Relaxed point defects in SiC (P63mc)

Each is one defect in a periodic cell, named by the atoms that it adds and removes. Nearby atoms may have rearranged, and its site needn't be the most stable one. Unless it was free, the lattice is the bulk crystal's, which may come from another functional.

Ni in place of one Si atom (C54NiSi53, charge +1, atomic moments summing to 0.8 μB), relaxed in r2SCAN:
108
Lattice="9.2355 0 0 4.6177 7.9982 0 0 0 15.1058" pbc="T T T"
Ni 4.633 7.994 0.024
C 3.076 1.775 0.624
C 6.155 1.781 0.624
C 9.216 1.831 0.607
C 4.62 4.428 0.627
C 7.699 4.438 0.626
C 10.77 4.442 0.627
C 6.191 7.046 0.65
C 9.235 7.098 0.632
C 12.28 7.073 0.642
Si 3.08 1.774 2.516
Si 6.157 1.776 2.517
Si 9.237 1.756 2.525
Si 4.62 4.434 2.52
Si 7.697 4.438 2.512
Si 10.781 4.437 2.518
Si 6.155 7.101 2.541
Si 9.238 7.109 2.524
Si 12.33 7.106 2.547
C 1.544 0.883 3.14
C 4.621 0.889 3.139
C 7.698 0.887 3.143
C 3.082 3.551 3.14
C 6.163 3.553 3.141
C 9.24 3.555 3.134
C 7.709 6.213 3.147
C 10.778 6.216 3.143
C 4.625 6.211 3.151
Si 1.546 0.891 5.038
Si 4.624 0.893 5.034
Si 7.703 0.891 5.04
Si 3.085 3.556 5.035
Si 6.164 3.557 5.035
Si 9.241 3.552 5.038
Si 4.626 6.221 5.045
Si 7.702 6.222 5.042
Si 10.785 6.224 5.042
C 0.01 0.005 5.657
C 3.088 0.006 5.655
C 6.166 0.007 5.656
C 1.549 2.67 5.655
C 4.627 2.672 5.654
C 7.705 2.671 5.656
C 3.089 5.336 5.659
C 6.167 5.336 5.659
C 9.246 5.337 5.656
Si 4.623 2.673 7.548
Si 0.006 0.007 7.553
Si 3.084 0.007 7.551
Si 6.163 0.007 7.552
Si 1.545 2.672 7.551
Si 7.701 2.672 7.552
Si 3.085 5.338 7.553
Si 6.162 5.338 7.553
Si 9.243 5.339 7.554
C 1.542 0.893 8.182
C 4.621 0.894 8.176
C 7.7 0.893 8.181
C 3.082 3.559 8.177
C 6.16 3.559 8.177
C 9.238 3.559 8.181
C 4.621 6.226 8.183
C 7.697 6.228 8.182
C 10.78 6.228 8.183
Si 1.539 0.896 10.068
Si 4.617 0.893 10.06
Si 7.693 0.896 10.067
Si 3.078 3.559 10.061
Si 6.156 3.56 10.061
Si 9.234 3.565 10.066
Si 4.616 6.223 10.069
Si 7.697 6.225 10.069
Si 10.772 6.225 10.068
C 3.076 1.78 10.688
C 6.152 1.781 10.688
C 9.231 1.78 10.695
C 4.615 4.444 10.69
C 7.691 4.448 10.691
C 10.773 4.448 10.69
C 6.145 7.117 10.705
C 9.232 7.114 10.693
C 12.316 7.116 10.7
Si 3.075 1.78 12.566
Si 6.148 1.785 12.567
Si 9.224 1.812 12.584
Si 4.615 4.44 12.57
Si 7.69 4.45 12.571
Si 10.769 4.449 12.571
Si 6.169 7.1 12.6
Si 9.229 7.107 12.574
Si 12.286 7.103 12.59
C 3.075 0.002 13.205
C 6.142 0.005 13.201
C 9.221 0.026 13.188
C 4.607 2.662 13.203
C 7.679 2.676 13.198
C 10.772 2.672 13.196
C 6.149 5.325 13.208
C 9.228 5.33 13.203
C 12.309 5.326 13.202
Si 3.072 0.017 15.082
Si 6.152 0.029 15.076
Si 1.554 2.658 15.072
Si 4.613 2.658 15.094
Si 7.675 2.675 15.08
Si 3.098 5.301 15.08
Si 6.154 5.301 15.094
Si 9.228 5.323 15.09

Ni in place of one Si atom (C54NiSi53, charge +2), relaxed in r2SCAN:
108
Lattice="9.2355 0 0 4.6177 7.9982 0 0 0 15.1058" pbc="T T T"
C 3.086 1.778 0.62
C 6.152 1.778 0.62
C 9.237 1.777 0.619
C 4.621 4.444 0.626
C 7.698 4.449 0.626
C 10.779 4.448 0.62
C 6.164 7.106 0.626
C 9.238 7.11 0.626
C 12.313 7.104 0.621
Si 3.096 1.822 2.484
Si 6.141 1.821 2.483
Ni 9.229 1.773 2.524
Si 4.627 4.449 2.508
Si 10.819 4.437 2.486
Si 7.674 4.45 2.496
Si 6.154 7.086 2.496
Si 9.236 7.108 2.501
Si 12.34 7.075 2.485
C 3.095 3.566 3.147
C 6.161 3.565 3.146
C 4.627 6.222 3.145
C 7.707 6.226 3.147
C 10.772 6.225 3.149
C 1.577 0.881 3.155
C 4.621 0.883 3.151
C 7.667 0.874 3.156
C 9.246 3.587 3.154
Si 4.627 0.903 5.045
Si 3.094 3.564 5.043
Si 6.163 3.563 5.043
Si 4.627 6.224 5.042
Si 7.698 6.222 5.036
Si 10.792 6.223 5.043
Si 1.533 0.907 5.074
Si 7.718 0.902 5.077
Si 9.247 3.539 5.074
C 3.091 0.005 5.648
C 9.246 5.343 5.646
C 0.012 0.005 5.666
C 6.167 0.007 5.653
C 1.557 2.678 5.666
C 4.63 2.676 5.659
C 7.704 2.676 5.665
C 3.092 5.34 5.658
C 6.167 5.34 5.656
Si 0.008 0.002 7.57
Si 3.084 0.005 7.564
Si 6.165 0.006 7.565
Si 1.551 2.674 7.569
Si 4.626 2.674 7.561
Si 7.7 2.673 7.57
Si 3.089 5.336 7.56
Si 6.162 5.336 7.557
Si 9.242 5.335 7.564
C 1.545 0.892 8.183
C 4.622 0.893 8.178
C 7.701 0.892 8.184
C 3.085 3.559 8.183
C 6.162 3.559 8.184
C 9.241 3.558 8.183
C 4.624 6.223 8.183
C 7.7 6.222 8.179
C 10.78 6.223 8.178
Si 1.543 0.889 10.074
Si 4.62 0.889 10.073
Si 7.697 0.889 10.075
Si 3.083 3.557 10.073
Si 6.157 3.556 10.073
Si 9.238 3.556 10.075
Si 4.62 6.22 10.073
Si 7.699 6.222 10.074
Si 10.777 6.222 10.073
C 3.077 1.777 10.696
C 6.158 1.777 10.698
C 9.236 1.776 10.696
C 4.618 4.443 10.695
C 7.696 4.44 10.697
C 10.775 4.44 10.696
C 6.155 7.109 10.697
C 9.235 7.108 10.694
C 12.316 7.109 10.698
Si 3.08 1.77 12.578
Si 6.152 1.77 12.581
Si 9.235 1.775 12.578
Si 4.617 4.441 12.574
Si 7.696 4.447 12.581
Si 10.771 4.446 12.578
Si 6.162 7.105 12.581
Si 9.235 7.107 12.578
Si 12.305 7.106 12.581
C 9.232 0.001 13.213
C 4.613 2.661 13.203
C 7.698 2.659 13.212
C 10.766 2.659 13.213
C 3.075 5.326 13.204
C 6.153 5.327 13.208
C 9.232 5.328 13.208
C 7.694 7.992 13.209
C 10.769 7.992 13.211
Si 1.569 2.682 15.101
Si 4.618 2.671 15.081
Si 7.664 2.686 15.103
Si 3.084 5.327 15.082
Si 6.155 5.329 15.087
Si 9.235 5.336 15.089
Si 4.621 7.957 15.104
Si 7.701 7.993 15.09
Si 10.771 7.994 15.092
